Relaxed point defects in Ba4TlInTa2O12 (P4/m)

Each is one defect in a periodic cell, named by the atoms that it adds and removes. Nearby atoms may have rearranged, and its site needn't be the most stable one. Unless it was free, the lattice is the bulk crystal's, which may come from another functional.

One O vacancy (Ba16In4O47Ta8Tl4, charge +2), loosely relaxed in r2SCAN:
79
Lattice="-11.8051 0 0 0 -11.8051 0 -5.9025 -5.9025 8.3976" pbc="T T T"
Ta -2.961 -8.832 -0.001
Ta -8.783 -8.73 0.001
O -10.543 -7.941 0.005
O -4.517 -7.611 0.001
O -7.569 -7.341 0.015
O -1.736 -7.3 0.013
Tl -5.842 -5.868 -0.001
O -7.359 -4.278 0.001
Ta -2.936 -2.95 -0.001
O -4.453 -1.686 0.004
O -10.299 -1.587 0.001
O -7.504 -1.523 0.012
O -1.688 -1.425 0.015
Tl -0.053 -0.022 0.002
O -8.926 -8.919 1.979
O -2.968 -8.859 2.006
O -8.859 -2.972 2.007
O -2.945 -2.964 2.006
Ba -2.967 -11.801 2.105
Ba -2.931 -5.87 2.119
Ba -11.8 -2.957 2.106
Ba -5.874 -2.939 2.107
Ba -8.802 -11.855 2.181
O -11.666 -11.689 2.177
O -5.893 -11.734 2.216
Ba -11.86 -8.816 2.21
Ba -5.843 -8.84 2.18
O -11.784 -5.909 2.222
O -5.944 -5.903 2.24
Ba -8.833 -5.821 2.195
O -13.176 -13.233 4.125
In -8.841 -14.747 4.196
In -2.947 -14.743 4.186
O -10.366 -13.191 4.2
O -7.285 -13.228 4.153
O -4.448 -13.169 4.173
Ta -11.788 -11.786 4.197
Ta -5.887 -11.788 4.196
O -13.248 -10.424 4.173
O -7.335 -10.405 4.21
O -4.512 -10.345 4.223
In -14.745 -8.847 4.198
In -8.85 -8.844 4.209
O -13.196 -7.32 4.216
O -10.351 -7.269 4.21
O -7.273 -7.332 4.24
O -4.465 -7.291 4.185
Ta -11.789 -5.886 4.2
Ta -5.884 -5.883 4.197
O -13.232 -4.498 4.193
O -7.345 -4.522 4.236
O -4.503 -4.457 4.166
O -10.411 -4.446 4.197
O -10.409 -10.358 4.262
Ba -11.745 -14.746 6.22
Ba -5.958 -14.718 6.184
O -11.856 -11.848 6.155
O -5.894 -11.838 6.173
Ba -14.743 -11.727 6.2
Ba -14.702 -5.956 6.211
O -11.804 -5.862 6.178
O -5.776 -5.821 6.22
Ba -8.831 -11.78 6.277
Ba -5.896 -8.863 6.291
Ba -11.776 -8.834 6.288
Ba -8.872 -5.902 6.291
O -14.824 -14.788 6.415
O -8.863 -14.728 6.387
O -14.751 -8.857 6.388
O -8.834 -8.835 6.391
Tl -11.817 -17.7 8.396
O -13.711 -16.313 8.381
O -10.162 -16.246 8.382
O -7.306 -15.988 8.386
Tl -17.69 -11.846 8.396
O -16.025 -10.39 8.386
O -10.088 -10.378 8.378
O -7.31 -10.111 8.395
Ta -14.734 -8.863 8.396

One O vacancy (Ba16In4O47Ta8Tl4), loosely relaxed in r2SCAN:
79
Lattice="-11.8051 0 0 0 -11.8051 0 -5.9025 -5.9025 8.3976" pbc="T T T"
Tl -11.241 -11.34 -0.001
Ta -8.839 -8.77 0
Ta -2.953 -8.842 -0.001
O -10.551 -7.846 0.004
O -4.55 -7.617 0.008
O -7.665 -7.347 0.006
O -1.743 -7.297 0.011
Tl -11.784 -5.923 0
Tl -5.845 -5.862 0
Ta -8.857 -2.964 0.001
Ta -2.88 -2.893 0
O -4.452 -1.676 0.007
O -7.578 -1.465 0.01
O -1.632 -1.435 0.008
Tl -5.914 -0.004 -0.001
Ba -2.848 -11.794 2.033
O -8.99 -8.982 1.969
O -2.983 -8.847 2.018
O -8.851 -2.978 2.017
O -2.932 -2.942 2.022
Ba -5.854 -8.855 2.141
Ba -2.941 -5.858 2.093
Ba -5.876 -2.959 2.093
Ba -11.82 -2.855 2.053
Ba -8.767 -11.858 2.215
O -5.92 -11.77 2.229
Ba -11.879 -8.818 2.207
O -11.797 -5.922 2.225
O -5.929 -5.903 2.204
Ba -8.824 -5.832 2.182
O -11.853 -11.851 2.273
O -7.29 -7.373 4.104
In -8.852 -14.754 4.199
O -10.349 -13.181 4.227
O -7.277 -13.249 4.167
O -4.451 -13.178 4.195
Ta -11.803 -11.804 4.199
Ta -5.877 -11.786 4.2
O -13.267 -10.424 4.204
O -10.433 -10.355 4.236
O -7.365 -10.437 4.204
O -4.533 -10.34 4.223
In -8.857 -8.853 4.199
In -2.951 -8.854 4.197
O -13.186 -7.341 4.207
O -10.353 -7.275 4.19
O -4.449 -7.282 4.166
Ta -11.778 -5.88 4.197
Ta -5.902 -5.9 4.201
O -13.261 -4.53 4.206
O -7.365 -4.522 4.198
O -4.53 -4.453 4.177
O -10.43 -4.437 4.199
In -2.954 -2.952 4.2
O -13.191 -13.278 4.279
O -5.95 -5.969 6.126
Ba -5.974 -14.715 6.188
O -5.909 -11.855 6.172
O -11.843 -11.82 6.195
Ba -14.729 -11.737 6.212
Ba -14.674 -5.961 6.186
O -11.822 -5.896 6.168
Ba -11.76 -14.759 6.259
Ba -8.845 -11.76 6.307
Ba -11.776 -8.864 6.305
Ba -5.915 -8.766 6.338
O -14.895 -14.866 6.427
O -8.878 -14.718 6.38
O -14.745 -8.864 6.38
O -8.833 -8.819 6.376
Ba -8.75 -5.897 6.367
O -13.523 -16.192 8.388
O -10.207 -16.232 8.382
O -7.438 -16.049 8.394
O -15.937 -10.487 8.39
O -10.065 -10.354 8.389
O -13.212 -10.138 8.393
O -7.295 -10.115 8.393
O -16.28 -7.692 8.393

One O vacancy (Ba16In4O47Ta8Tl4, charge +1, atomic moments summing to 0.7 μB), loosely relaxed in r2SCAN:
79
Lattice="-11.8051 0 0 0 -11.8051 0 -5.9025 -5.9025 8.3976" pbc="T T T"
O -7.374 -10.068 0.006
O -1.508 -10.141 0.008
O -1.42 -4.298 0.01
O -7.315 -4.153 0.015
O -7.597 -1.369 0.004
O -9.018 -8.684 1.934
O -3.032 -8.845 1.984
Ba -11.815 -2.983 2.048
O -2.968 -2.972 1.985
O -8.899 -2.914 1.983
Ba -8.87 -11.843 2.13
Ba -2.958 -11.826 2.059
Ba -2.928 -5.878 2.078
Ba -5.873 -2.956 2.083
O -11.761 -11.787 2.196
O -5.867 -11.779 2.17
Ba -11.881 -8.894 2.159
Ba -5.857 -8.851 2.158
O -11.797 -5.876 2.242
O -5.91 -5.907 2.197
Ba -8.844 -5.823 2.171
O -13.201 -13.24 4.144
O -7.306 -13.234 4.114
Ta -5.919 -11.796 4.145
O -13.264 -10.413 4.12
O -7.375 -10.398 4.052
O -10.373 -13.175 4.204
O -4.476 -13.168 4.173
Ta -11.811 -11.806 4.171
O -10.439 -10.344 4.185
O -4.542 -10.335 4.184
In -8.869 -8.835 4.168
In -2.964 -8.841 4.171
O -13.212 -7.33 4.169
O -7.302 -7.33 4.159
O -4.471 -7.275 4.2
Ta -11.82 -5.898 4.195
Ta -5.908 -5.901 4.17
O -13.272 -4.496 4.205
O -7.351 -4.495 4.161
O -10.433 -4.445 4.205
O -4.533 -4.445 4.191
In -8.868 -2.939 4.17
In -2.97 -2.937 4.17
O -10.38 -7.274 4.258
O -11.884 -11.795 6.144
O -5.999 -11.758 6.097
O -5.935 -5.866 6.144
Ba -11.756 -14.77 6.187
Ba -5.975 -14.8 6.177
Ba -14.753 -11.72 6.166
Ba -14.778 -5.936 6.216
O -11.881 -5.86 6.17
Ba -8.84 -11.801 6.268
Ba -11.788 -8.869 6.261
Ba -5.907 -8.882 6.298
Ba -8.855 -5.924 6.277
O -8.859 -14.745 6.356
O -14.85 -14.615 6.401
O -8.791 -8.897 6.354
O -14.706 -8.817 6.357
O -10.166 -16.288 8.342
O -16.258 -15.905 8.346
O -10.49 -13.55 8.344
O -10.114 -10.406 8.346
O -16.044 -10.277 8.337
O -10.337 -7.635 8.33
O -16.22 -7.471 8.327
Tl -5.918 -17.677 8.366
Ta -14.675 -14.775 8.374
Ta -8.902 -14.763 8.368
O -7.677 -13.242 8.39
O -13.802 -13.045 8.375
Tl -17.584 -11.97 8.366
Tl -11.849 -11.812 8.373
Ta -8.813 -8.915 8.367
Ta -14.748 -8.823 8.368
O -7.551 -7.388 8.39
Tl -11.768 -5.955 8.366

One O vacancy (Ba16In4O47Ta8Tl4, charge +2), relaxed in HSE06:
79
Lattice="-11.8051 0 0 0 -11.8051 0 -5.9025 -5.9025 8.3976" pbc="T T T"
Ta -8.768 -8.724 0
O -10.522 -7.932 0.004
O -7.552 -7.352 0.013
O -1.711 -7.322 0.01
O -7.377 -4.291 0.004
O -4.441 -1.664 0
O -10.281 -1.575 0
O -7.497 -1.536 0.01
O -1.679 -1.448 0.013
Tl -0.068 -0.05 0.001
O -8.916 -8.909 1.971
O -2.97 -8.859 2.002
O -8.858 -2.974 2.005
O -2.954 -2.963 2.002
Ba -2.974 -11.807 2.109
Ba -2.929 -5.869 2.117
Ba -11.806 -2.964 2.105
Ba -5.878 -2.935 2.1
Ba -8.801 -11.855 2.187
O -11.684 -11.695 2.168
O -5.902 -11.74 2.219
Ba -11.86 -8.817 2.203
Ba -5.83 -8.835 2.198
O -11.77 -5.915 2.222
O -5.924 -5.9 2.248
Ba -8.825 -5.816 2.198
O -13.177 -13.226 4.129
In -8.844 -14.744 4.198
In -2.944 -14.746 4.187
O -10.371 -13.191 4.191
O -7.283 -13.226 4.167
O -4.455 -13.172 4.172
Ta -11.785 -11.787 4.191
Ta -5.89 -11.79 4.197
O -13.241 -10.421 4.173
O -10.413 -10.359 4.243
O -7.325 -10.404 4.216
O -4.508 -10.355 4.218
In -14.747 -8.843 4.197
In -8.847 -8.845 4.208
O -13.19 -7.322 4.208
O -10.359 -7.273 4.216
O -7.274 -7.324 4.24
O -4.47 -7.291 4.197
Ta -11.79 -5.887 4.198
Ta -5.881 -5.884 4.205
O -13.223 -4.498 4.184
O -10.408 -4.455 4.199
O -7.337 -4.517 4.229
O -4.506 -4.458 4.18
O -11.838 -11.835 6.148
Ba -11.731 -14.738 6.2
Ba -5.957 -14.72 6.191
O -5.879 -11.836 6.174
Ba -14.734 -11.721 6.197
Ba -14.704 -5.954 6.206
O -11.813 -5.863 6.176
O -5.791 -5.819 6.229
Ba -8.834 -11.776 6.279
Ba -5.902 -8.867 6.292
Ba -11.777 -8.837 6.296
Ba -8.877 -5.907 6.286
O -14.814 -14.782 6.423
O -8.863 -14.736 6.391
O -14.751 -8.862 6.392
O -8.845 -8.842 6.394
Tl -11.825 -17.702 8.396
O -13.723 -16.305 8.385
O -10.188 -16.226 8.383
O -7.323 -16.015 8.39
Ta -8.86 -14.737 8.396
O -10.394 -13.489 8.396
Tl -17.699 -11.832 8.397
Tl -11.75 -11.765 8.396
O -16.04 -10.374 8.387
O -10.118 -10.356 8.383
O -7.341 -10.13 8.396
Ta -14.735 -8.863 8.396
Ta -8.848 -8.855 8.396

One O vacancy (Ba16In4O47Ta8Tl4, charge +1, atomic moments summing to 0.7 μB), relaxed in HSE06:
79
Lattice="-11.8051 0 0 0 -11.8051 0 -5.9025 -5.9025 8.3976" pbc="T T T"
Ta -8.809 -8.759 0.002
O -10.535 -7.879 0.006
O -4.508 -7.559 0.01
O -7.601 -7.381 0.019
O -1.721 -7.308 0.017
Tl -11.788 -5.921 0
O -10.33 -1.74 0.002
O -4.391 -1.615 0.005
O -7.519 -1.521 0.017
O -1.591 -1.413 0.019
O -8.984 -8.977 1.962
O -2.98 -8.852 2.008
O -8.848 -2.992 2.009
O -2.913 -2.928 2.009
Ba -2.911 -11.791 2.079
Ba -2.927 -5.854 2.108
Ba -11.804 -2.908 2.098
Ba -5.865 -2.933 2.091
Ba -8.796 -11.853 2.187
O -5.911 -11.754 2.221
Ba -11.867 -8.826 2.201
Ba -5.836 -8.844 2.167
O -11.782 -5.91 2.226
O -5.908 -5.876 2.199
Ba -8.83 -5.826 2.186
O -11.807 -11.8 2.274
O -7.289 -7.347 4.104
In -14.753 -14.75 4.197
In -8.848 -14.746 4.197
O -10.361 -13.187 4.221
O -7.28 -13.237 4.16
O -4.458 -13.179 4.179
Ta -11.794 -11.798 4.224
Ta -5.887 -11.791 4.196
O -13.249 -10.419 4.215
O -7.344 -10.421 4.207
O -4.518 -10.355 4.22
In -14.75 -8.845 4.198
In -8.85 -8.847 4.199
O -13.189 -7.329 4.2
O -10.361 -7.278 4.202
O -4.461 -7.288 4.158
Ta -11.788 -5.887 4.199
Ta -5.893 -5.895 4.172
O -13.241 -4.514 4.202
O -10.417 -4.454 4.212
O -7.347 -4.517 4.196
O -4.518 -4.458 4.176
O -13.19 -13.25 4.25
O -10.422 -10.359 4.262
O -5.917 -5.943 6.121
Ba -11.741 -14.744 6.231
Ba -5.962 -14.724 6.193
O -5.899 -11.85 6.17
O -11.829 -11.827 6.197
Ba -14.734 -11.734 6.207
Ba -14.702 -5.954 6.204
O -11.824 -5.891 6.173
Ba -8.831 -11.761 6.289
Ba -11.764 -8.835 6.304
Ba -5.897 -8.814 6.297
Ba -8.814 -5.89 6.319
O -14.879 -14.841 6.433
O -8.874 -14.709 6.386
O -14.739 -8.866 6.387
O -8.8 -8.792 6.387
Tl -11.822 -17.701 8.396
Tl -17.568 -17.592 8.394
O -13.64 -16.273 8.382
O -10.244 -16.181 8.374
O -7.441 -16.032 8.385
Ta -8.874 -14.722 8.396
Tl -11.735 -11.746 8.396
O -15.969 -10.457 8.381
O -10.077 -10.302 8.375
O -13.234 -10.178 8.391
O -7.304 -10.104 8.393
Ta -14.733 -8.883 8.397
Ta -8.786 -8.797 8.396

One O vacancy (Ba16In4O47Ta8Tl4), relaxed in HSE06:
79
Lattice="-11.8051 0 0 0 -11.8051 0 -5.9025 -5.9025 8.3976" pbc="T T T"
Ta -8.834 -8.78 0
O -10.536 -7.839 0.004
O -4.54 -7.595 0.007
O -7.654 -7.372 0.007
O -1.736 -7.305 0.011
Tl -11.789 -5.918 0.001
Tl -5.849 -5.859 0
Ta -8.852 -2.969 0.001
Ta -2.893 -2.901 0
O -4.444 -1.664 0.003
O -7.558 -1.485 0.01
O -1.647 -1.455 0.008
Ba -2.843 -11.794 2.027
O -8.991 -8.983 1.963
O -2.984 -8.844 2.014
O -8.846 -2.983 2.014
O -2.933 -2.942 2.017
Ba -2.94 -5.858 2.1
Ba -5.869 -2.95 2.088
Ba -11.819 -2.848 2.053
Ba -8.761 -11.857 2.217
O -5.919 -11.774 2.229
Ba -11.872 -8.811 2.211
Ba -5.844 -8.847 2.153
O -11.795 -5.922 2.226
O -5.924 -5.903 2.197
Ba -8.826 -5.831 2.178
O -11.852 -11.848 2.291
O -7.293 -7.365 4.1
In -8.853 -14.752 4.2
O -10.353 -13.183 4.23
O -7.276 -13.247 4.17
O -4.457 -13.18 4.198
Ta -11.8 -11.806 4.209
Ta -5.877 -11.787 4.201
O -13.259 -10.423 4.213
O -10.434 -10.358 4.244
O -7.357 -10.436 4.2
O -4.529 -10.349 4.22
In -8.855 -8.851 4.2
In -2.951 -8.85 4.198
O -13.184 -7.339 4.204
O -10.36 -7.278 4.19
O -4.452 -7.283 4.164
Ta -11.778 -5.882 4.196
Ta -5.898 -5.902 4.19
O -13.254 -4.529 4.206
O -7.356 -4.521 4.188
O -4.531 -4.457 4.171
O -10.427 -4.446 4.201
In -2.952 -2.95 4.198
O -13.194 -13.269 4.282
O -5.952 -5.965 6.107
Ba -11.747 -14.75 6.247
Ba -5.966 -14.707 6.185
O -5.906 -11.851 6.171
O -11.84 -11.821 6.201
Ba -14.73 -11.735 6.218
Ba -14.669 -5.961 6.181
O -11.824 -5.897 6.167
Ba -8.844 -11.761 6.3
Ba -11.77 -8.854 6.31
Ba -5.912 -8.756 6.34
O -14.895 -14.867 6.433
O -8.879 -14.719 6.384
O -14.741 -8.871 6.383
O -8.832 -8.825 6.38
Ba -8.747 -5.896 6.373
Tl -17.181 -17.259 8.396
O -13.534 -16.207 8.388
O -10.229 -16.211 8.382
O -7.464 -16.043 8.394
Ta -8.865 -14.738 8.396
O -15.949 -10.481 8.39
O -10.081 -10.349 8.388
O -13.222 -10.158 8.394
O -7.313 -10.123 8.395
O -16.268 -7.695 8.395
Tl -11.815 -5.905 8.396
